Relaxed structures: P4mm PbTiO3(100) on P4mm BaTiO3(100)

1 cell of PbTiO3(100) on 1 of BaTiO3(100), with [010] along [010]; the film is strained by +2.1% and −2.3% in the plane and +0.3% along its normal. The learned potential PET-MAD placed the film on the substrate, for up to three pairs of terminations. DFT then relaxed up to 6 Å on each side of the interface, with the rest of the substrate held and the rest of the film rigid, and the same atoms of each slab alone.

The interface (5 Ba, 30 O, 5 Pb and 10 Ti atoms), relaxed in r2SCAN+rVV10:
50
Lattice="3.9762 0 0 0 4.0379 0 0 0 50.4" pbc="T T F"
O 0.096 1.929 6.523
O 2.035 3.887 6.545
Ti 1.912 2.096 6.655
Ba 3.957 0.009 8.456
O 2.011 1.966 8.536
O 0.048 1.962 10.523
Ti 1.919 2.101 10.541
O 2.007 3.935 10.525
Ba 0 0.013 12.509
O 1.988 1.974 12.509
O 0 1.974 14.497
Ti 1.988 2.087 14.497
O 1.988 3.953 14.497
Ba 0 0.013 16.485
O 1.988 1.974 16.485
O 0 1.974 18.473
Ti 1.988 2.087 18.473
O 1.988 3.953 18.473
Ba 3.966 0.013 20.454
O 1.997 1.971 20.455
O 0.037 1.972 22.443
Ti 1.93 2.094 22.443
O 1.999 3.945 22.441
Ba 3.97 0.018 24.433
O 1.994 1.968 24.428
O 3.965 1.93 26.428
Ti 2.006 2.123 26.412
O 1.982 3.932 26.401
Pb 0.008 0.277 28.366
O 1.982 1.861 28.359
O 0 1.883 30.308
Ti 1.982 2.149 30.299
O 1.986 3.928 30.299
Pb 3.972 0.306 32.247
O 1.987 1.844 32.246
O 3.975 1.86 34.197
Ti 1.986 2.153 34.198
O 1.987 3.91 34.2
Pb 3.972 0.306 36.153
O 1.987 1.844 36.152
O 3.975 1.86 38.103
Ti 1.986 2.153 38.104
O 1.987 3.91 38.106
Pb 0.006 0.297 40.01
O 1.981 1.842 40.036
O 3.971 1.848 42.017
Ti 1.996 2.155 42.039
O 1.974 3.934 42.013
Pb 0.02 0.457 43.866
O 1.981 1.818 43.888

The strained slab of P4mm PbTiO3(100) alone (15 O, 5 Pb and 5 Ti atoms), relaxed in r2SCAN+rVV10:
25
Lattice="3.9762 0 0 0 4.0379 0 0 0 30.72" pbc="T T F"
O 0.05 1.907 6.624
O 2.023 3.911 6.638
Ti 1.909 2.119 6.755
Pb 3.898 0.174 8.412
O 2.018 1.901 8.559
O 0.015 1.892 10.528
Ti 1.927 2.148 10.547
O 1.993 3.924 10.505
Pb 3.969 0.305 12.46
O 1.984 1.843 12.46
O 3.972 1.859 14.411
Ti 1.983 2.152 14.412
O 1.984 3.909 14.413
Pb 3.969 0.305 16.366
O 1.984 1.843 16.366
O 3.972 1.859 18.317
Ti 1.983 2.152 18.318
O 1.984 3.909 18.32
Pb 0.003 0.295 20.224
O 1.978 1.841 20.249
O 3.967 1.847 22.231
O 1.971 3.933 22.227
Ti 1.992 2.153 22.253
Pb 0.017 0.456 24.08
O 1.978 1.817 24.102

The interface (5 Ba, 30 O, 5 Pb and 10 Ti atoms), relaxed in r2SCAN+rVV10:
50
Lattice="3.9762 0 0 0 4.0379 0 0 0 50.4" pbc="T T F"
O 1.981 1.968 6.522
Ba 0.01 0.02 6.567
O 3.968 1.98 8.433
Ti 2.004 2.074 8.415
O 1.986 3.969 8.425
Ba 0.004 0.014 10.473
O 1.986 1.972 10.462
O 0 1.974 12.433
Ti 1.988 2.087 12.433
O 1.988 3.953 12.433
Ba 0 0.013 14.421
O 1.988 1.974 14.421
O 0 1.974 16.409
Ti 1.988 2.087 16.409
O 1.988 3.953 16.409
Ba 0 0.013 18.397
O 1.988 1.974 18.397
O 0.031 1.974 20.394
Ti 1.941 2.101 20.381
O 1.999 3.943 20.374
Ba 3.969 0.031 22.39
O 1.998 1.957 22.367
O 1.987 3.906 24.221
Ti 1.986 2.171 24.324
O 0.002 1.898 24.498
O 1.991 1.82 26.297
Ti 3.971 1.515 26.474
O 0.005 3.824 26.598
Pb 1.949 3.492 28.343
O 0.025 1.837 28.376
Ti 3.952 1.569 30.321
O 2.006 1.825 30.315
O 0.015 3.825 30.313
O 0.008 1.87 32.261
Pb 1.993 3.408 32.262
Ti 0.007 1.561 34.214
O 1.996 1.854 34.213
O 0.008 3.842 34.215
O 0.008 1.87 36.167
Pb 1.993 3.408 36.168
Ti 0.007 1.561 38.12
O 1.996 1.854 38.119
O 0.008 3.842 38.121
Pb 2.003 3.417 40.026
O 0.002 1.872 40.051
O 1.991 1.866 42.033
O 3.971 3.818 42.028
Ti 0.017 1.56 42.054
O 0.002 1.896 43.903
Pb 2.017 3.257 43.882

The interface (5 Ba, 30 O, 5 Pb and 10 Ti atoms), relaxed in r2SCAN+rVV10:
50
Lattice="3.9762 0 0 0 4.0379 0 0 0 50.4" pbc="T T F"
Ba 0.01 0.02 6.598
O 1.981 1.968 6.553
Ti 2.004 2.074 8.446
O 3.968 1.98 8.464
O 1.986 3.969 8.456
Ba 0.004 0.014 10.503
O 1.986 1.972 10.493
O 0 1.974 12.464
Ti 1.988 2.087 12.464
O 1.988 3.953 12.464
Ba 0 0.013 14.452
O 1.988 1.974 14.452
O 0 1.974 16.44
Ti 1.988 2.087 16.44
O 1.988 3.953 16.44
Ba 0 0.013 18.428
O 1.988 1.974 18.428
O 0.036 1.973 20.416
Ti 1.932 2.096 20.416
O 2 3.946 20.414
Ba 3.964 0.019 22.407
O 1.998 1.97 22.4
O 0.005 1.932 24.401
Ti 1.977 2.123 24.385
O 1.99 3.933 24.375
Pb 3.958 0.275 26.336
O 1.998 1.862 26.331
O 0.009 1.883 28.28
Ti 1.968 2.147 28.272
O 1.995 3.93 28.274
Pb 3.965 0.285 30.219
O 1.995 1.858 30.217
O 0.001 1.864 32.158
Ti 1.988 2.157 32.159
O 1.989 3.914 32.16
Pb 3.974 0.31 34.114
O 1.989 1.848 34.113
O 0.001 1.864 36.064
Ti 1.988 2.157 36.065
O 1.989 3.914 36.067
Pb 3.974 0.31 38.02
O 1.989 1.848 38.019
O 0.021 1.889 39.944
Ti 1.934 2.152 39.932
O 2.002 3.926 39.967
O 2.024 1.905 41.913
Pb 3.884 0.188 42.059
Ti 1.901 2.13 43.721
O 2.023 3.923 43.846
O 0.053 1.922 43.862

The strained slab of P4mm PbTiO3(100) alone (15 O, 5 Pb and 5 Ti atoms), relaxed in r2SCAN+rVV10:
25
Lattice="3.9762 0 0 0 4.0379 0 0 0 30.72" pbc="T T F"
Pb 3.971 0.451 6.643
O 1.983 1.826 6.614
O 3.972 1.849 8.491
Ti 1.983 2.149 8.461
O 1.984 3.937 8.482
Pb 3.971 0.295 10.495
O 1.984 1.844 10.469
O 3.972 1.858 12.399
Ti 1.984 2.151 12.4
O 1.984 3.908 12.402
Pb 3.969 0.304 14.355
O 1.984 1.842 14.354
O 3.972 1.858 16.305
Ti 1.984 2.151 16.306
O 1.984 3.908 16.308
Pb 3.969 0.304 18.261
O 1.984 1.842 18.26
O 0.016 1.883 20.185
Ti 1.929 2.147 20.173
O 1.997 3.92 20.208
O 2.019 1.899 22.154
Pb 3.879 0.183 22.3
Ti 1.896 2.124 23.962
O 0.048 1.917 24.103
O 2.018 3.917 24.087
